Relaxed structures from a DFT study of these cases:
- N in place of one Rh atom in the top plane of the Rh(111) surface
- N in place of one Rh atom 2.2 Å below the Rh(111) surface
- N in place of one Rh atom 4.3 Å below the Rh(111) surface

They can include metastable forms, forms that only their symmetry keeps from distorting, and reference structures, such as a clean host or a free molecule. Many lattices were held, and may come from another functional. Learned potentials proposed many of the starting structures, and made any amorphous part.

A slab (1 N and 53 Rh atoms), relaxed in rev-vdW-DF2 with the first 18 atoms held:
54
Lattice="8.0755 0 0 -4.0377 6.9936 0 0 0 24.5" pbc="T T F"
Rh 1.346 0.777 5.5
Rh 4.038 0.777 5.5
Rh 6.73 0.777 5.5
Rh 0 3.108 5.5
Rh 2.692 3.108 5.5
Rh 5.384 3.108 5.5
Rh -1.346 5.439 5.5
Rh 1.346 5.439 5.5
Rh 4.038 5.439 5.5
Rh 0 0 7.698
Rh 2.692 0 7.698
Rh 5.384 0 7.698
Rh -1.346 2.331 7.698
Rh 1.346 2.331 7.698
Rh 4.038 2.331 7.698
Rh -2.692 4.662 7.698
Rh 0 4.662 7.698
Rh 2.692 4.662 7.698
Rh 0.004 1.553 9.876
Rh 2.69 1.554 9.87
Rh 5.382 1.553 9.897
Rh -1.345 3.889 9.876
Rh 1.352 3.889 9.872
Rh 4.036 3.888 9.871
Rh -2.692 6.216 9.874
Rh -0.001 6.215 9.87
Rh 2.693 6.214 9.871
Rh 1.345 0.777 12.087
Rh 4.039 0.778 12.087
Rh 6.732 0.775 12.084
Rh -0.01 3.102 12.07
Rh 2.691 3.106 12.085
Rh 5.383 3.112 12.084
Rh -1.346 5.438 12.087
Rh 1.343 5.44 12.085
Rh 4.037 5.439 12.084
Rh 1.345 2.318 14.259
Rh 4.028 2.321 14.272
Rh 6.728 2.33 14.254
Rh -2.694 4.698 14.289
Rh -0.012 4.668 14.259
Rh 2.696 4.665 14.261
Rh -4.008 6.974 14.289
Rh -1.374 6.977 14.26
Rh 1.332 6.99 14.272
Rh -0.026 1.574 16.389
Rh 5.435 1.584 16.403
Rh -1.342 3.853 16.389
Rh 1.349 3.887 16.431
Rh 4.049 3.918 16.399
Rh 2.726 6.21 16.399
Rh 2.694 1.608 16.504
Rh 0.048 6.191 16.504
N 2.984 0.169 17.553

A slab (1 N and 53 Rh atoms), relaxed in rev-vdW-DF2 with the first 18 atoms held:
54
Lattice="8.0755 0 0 -4.0377 6.9936 0 0 0 24.5" pbc="T T F"
Rh 1.346 0.777 5.5
Rh 4.038 0.777 5.5
Rh 6.73 0.777 5.5
Rh 0 3.108 5.5
Rh 2.692 3.108 5.5
Rh 5.384 3.108 5.5
Rh -1.346 5.439 5.5
Rh 1.346 5.439 5.5
Rh 4.038 5.439 5.5
Rh 0 0 7.698
Rh 2.692 0 7.698
Rh 5.384 0 7.698
Rh -1.346 2.331 7.698
Rh 1.346 2.331 7.698
Rh 4.038 2.331 7.698
Rh -2.692 4.662 7.698
Rh 0 4.662 7.698
Rh 2.692 4.662 7.698
Rh 0.004 1.555 9.875
Rh 2.69 1.551 9.877
Rh 5.378 1.554 9.888
Rh -1.351 3.881 9.869
Rh 1.342 3.886 9.871
Rh 4.028 3.894 9.877
Rh -2.694 6.217 9.877
Rh -0.003 6.209 9.867
Rh 2.689 6.22 9.875
Rh 1.346 0.776 12.094
Rh 4.055 0.77 12.075
Rh 6.748 0.78 12.097
Rh -0.004 3.103 12.084
Rh 2.697 3.109 12.083
Rh 5.378 3.104 12.069
Rh -1.345 5.429 12.076
Rh 1.353 5.444 12.081
Rh 4.042 5.453 12.096
Rh -1.3 6.954 14.229
Rh 5.434 0.004 14.265
Rh 4.01 2.292 14.256
Rh 1.354 2.355 14.252
Rh 6.684 2.373 14.262
Rh -0.003 4.654 14.265
Rh 2.699 4.67 14.266
Rh 5.372 4.665 14.263
Rh -3.92 6.987 14.384
N 0.713 0.137 16.333
Rh 2.493 1.305 16.429
Rh 5.29 1.568 16.415
Rh 3.972 3.761 16.381
Rh 1.352 3.942 16.428
Rh -1.457 4.073 16.419
Rh 0.122 6.203 16.395
Rh -0.153 1.8 16.477
Rh 2.856 6.209 16.475

A slab (1 N and 53 Rh atoms), relaxed in rev-vdW-DF2 with the first 18 atoms held:
54
Lattice="8.0755 0 0 -4.0377 6.9936 0 0 0 24.5" pbc="T T F"
Rh 1.346 0.777 5.5
Rh 4.038 0.777 5.5
Rh 6.73 0.777 5.5
Rh 0 3.108 5.5
Rh 2.692 3.108 5.5
Rh 5.384 3.108 5.5
Rh -1.346 5.439 5.5
Rh 1.346 5.439 5.5
Rh 4.038 5.439 5.5
Rh 0 0 7.698
Rh 2.692 0 7.698
Rh 5.384 0 7.698
Rh -1.346 2.331 7.698
Rh 1.346 2.331 7.698
Rh 4.038 2.331 7.698
Rh -2.692 4.662 7.698
Rh 0 4.662 7.698
Rh 2.692 4.662 7.698
Rh 0.004 1.556 9.874
Rh 2.694 1.556 9.87
Rh 5.383 1.554 9.899
Rh -1.345 3.887 9.869
Rh 1.346 3.885 9.87
Rh 4.037 3.883 9.87
Rh -2.69 6.216 9.879
Rh -0.001 6.215 9.87
Rh 2.692 6.212 9.874
Rh 1.348 0.776 12.08
Rh 4.037 0.775 12.091
Rh 6.733 0.775 12.081
Rh -0.004 3.102 12.081
Rh 2.697 3.105 12.084
Rh 5.385 3.11 12.091
Rh -1.351 5.442 12.081
Rh 1.35 5.447 12.081
Rh 4.039 5.438 12.08
Rh -0.013 4.67 14.225
Rh -1.344 2.338 14.273
Rh 1.338 2.334 14.264
Rh 4.045 2.327 14.251
Rh -2.687 4.699 14.296
Rh 2.686 4.668 14.264
Rh -4.008 6.976 14.276
Rh -1.376 6.971 14.296
Rh 1.341 6.989 14.273
Rh 0.021 1.484 16.384
Rh 2.69 1.58 16.403
Rh 5.384 1.554 16.429
Rh 4.015 3.874 16.403
Rh 2.763 6.233 16.384
Rh -1.406 3.855 16.456
Rh 1.39 3.86 16.488
Rh -0.004 6.284 16.456
N -0.039 4.685 17.453

A slab (1 N and 53 Rh atoms), relaxed in rev-vdW-DF2 with the first 18 atoms held:
54
Lattice="8.0755 0 0 -4.0377 6.9936 0 0 0 24.5" pbc="T T F"
Rh 1.346 0.777 5.5
Rh 4.038 0.777 5.5
Rh 6.73 0.777 5.5
Rh 0 3.108 5.5
Rh 2.692 3.108 5.5
Rh 5.384 3.108 5.5
Rh -1.346 5.439 5.5
Rh 1.346 5.439 5.5
Rh 4.038 5.439 5.5
Rh 0 0 7.698
Rh 2.692 0 7.698
Rh 5.384 0 7.698
Rh -1.346 2.331 7.698
Rh 1.346 2.331 7.698
Rh 4.038 2.331 7.698
Rh -2.692 4.662 7.698
Rh 0 4.662 7.698
Rh 2.692 4.662 7.698
Rh 0.001 1.554 9.874
Rh 2.692 1.554 9.874
Rh 5.383 1.552 9.87
Rh -1.352 3.882 9.871
Rh 1.348 3.879 9.877
Rh 4.035 3.886 9.87
Rh -2.692 6.218 9.874
Rh -0.005 6.221 9.877
Rh 2.69 6.215 9.878
Rh 1.357 0.784 12.079
Rh 4.038 0.803 12.104
Rh 6.71 0.777 12.076
Rh 0.001 3.115 12.084
Rh 2.714 3.096 12.104
Rh 5.365 3.097 12.066
Rh -1.34 5.437 12.084
Rh 1.341 5.437 12.085
Rh 4.028 5.423 12.076
Rh 2.722 0.049 14.249
Rh 5.365 0.005 14.24
Rh 1.404 2.333 14.248
Rh 6.745 2.302 14.231
Rh 2.687 4.644 14.24
Rh 0.009 4.668 14.245
Rh 5.366 4.69 14.231
Rh 0.004 0.003 14.271
N 5.425 3.132 15.526
Rh 0.052 1.533 16.425
Rh 2.7 1.559 16.352
Rh 1.334 3.863 16.387
Rh -0.026 6.218 16.387
Rh 2.721 6.233 16.395
Rh -2.684 6.272 16.425
Rh 5.344 1.439 16.483
Rh 3.918 3.908 16.483
Rh -1.257 3.937 16.581

A slab (1 N and 53 Rh atoms), relaxed in rev-vdW-DF2 with the first 18 atoms held:
54
Lattice="8.0755 0 0 -4.0377 6.9936 0 0 0 24.5" pbc="T T F"
Rh 1.346 0.777 5.5
Rh 4.038 0.777 5.5
Rh 6.73 0.777 5.5
Rh 0 3.108 5.5
Rh 2.692 3.108 5.5
Rh 5.384 3.108 5.5
Rh -1.346 5.439 5.5
Rh 1.346 5.439 5.5
Rh 4.038 5.439 5.5
Rh 0 0 7.698
Rh 2.692 0 7.698
Rh 5.384 0 7.698
Rh -1.346 2.331 7.698
Rh 1.346 2.331 7.698
Rh 4.038 2.331 7.698
Rh -2.692 4.662 7.698
Rh 0 4.662 7.698
Rh 2.692 4.662 7.698
Rh -0.032 1.569 9.88
Rh 2.692 1.594 9.874
Rh 5.415 1.569 9.88
Rh -1.346 3.861 9.881
Rh 1.344 3.878 9.904
Rh 4.04 3.878 9.904
Rh -2.739 6.158 9.879
Rh 0.047 6.158 9.879
Rh 2.692 6.224 9.896
N -1.346 6.973 11.041
Rh 6.73 0.797 12.106
Rh -0.033 3.18 12.108
Rh 2.692 3.166 12.133
Rh 5.417 3.18 12.108
Rh 1.346 5.433 12.129
Rh 4.037 5.433 12.129
Rh 1.292 0.81 12.161
Rh 4.091 0.81 12.161
Rh 0.002 0.008 14.301
Rh 5.381 0.008 14.301
Rh -1.346 2.365 14.278
Rh 1.344 2.363 14.287
Rh 4.039 2.363 14.287
Rh -2.654 4.706 14.27
Rh -0.038 4.706 14.27
Rh 2.692 4.683 14.305
Rh -1.346 6.982 14.329
Rh -0.002 1.58 16.443
Rh 2.692 1.595 16.449
Rh 5.386 1.58 16.443
Rh 1.346 3.901 16.446
Rh 4.037 3.901 16.446
Rh -1.346 3.91 16.451
Rh -2.692 6.231 16.463
Rh 0 6.231 16.463
Rh 2.692 6.238 16.456

A slab (1 N and 53 Rh atoms), relaxed in rev-vdW-DF2 with the first 18 atoms held:
54
Lattice="8.0755 0 0 -4.0377 6.9936 0 0 0 24.5" pbc="T T F"
Rh 1.346 0.777 5.5
Rh 4.038 0.777 5.5
Rh 6.73 0.777 5.5
Rh 0 3.108 5.5
Rh 2.692 3.108 5.5
Rh 5.384 3.108 5.5
Rh -1.346 5.439 5.5
Rh 1.346 5.439 5.5
Rh 4.038 5.439 5.5
Rh 0 0 7.698
Rh 2.692 0 7.698
Rh 5.384 0 7.698
Rh -1.346 2.331 7.698
Rh 1.346 2.331 7.698
Rh 4.038 2.331 7.698
Rh -2.692 4.662 7.698
Rh 0 4.662 7.698
Rh 2.692 4.662 7.698
Rh 2.698 1.543 9.87
Rh -0.006 1.553 9.872
Rh 5.386 1.553 9.865
Rh -1.343 3.908 9.893
Rh 1.338 3.89 9.879
Rh 4.051 3.886 9.87
Rh -2.677 6.208 9.856
Rh -0.018 6.203 9.893
Rh 2.69 6.222 9.872
Rh 1.36 0.839 12.032
Rh 3.991 5.396 12.032
Rh 4.066 0.766 12.065
Rh 6.697 0.796 12.065
Rh 2.693 3.108 12.093
Rh 5.407 3.089 12.065
Rh -0.025 3.158 12.085
Rh 1.29 5.436 12.085
N -2.652 6.194 13.134
Rh 8.071 0.003 14.313
Rh -1.325 2.323 14.256
Rh 4.045 2.327 14.273
Rh 1.357 2.357 14.29
Rh -2.649 4.594 14.308
Rh 2.675 4.641 14.291
Rh 0.02 4.651 14.28
Rh -1.265 6.991 14.308
Rh 1.363 6.979 14.256
Rh 0.017 1.546 16.446
Rh 5.397 1.547 16.427
Rh 2.707 6.206 16.446
Rh 2.702 1.552 16.453
Rh -1.327 3.873 16.452
Rh 1.368 3.873 16.453
Rh 4.045 3.878 16.453
Rh -2.67 6.204 16.514
Rh 0.02 6.207 16.452
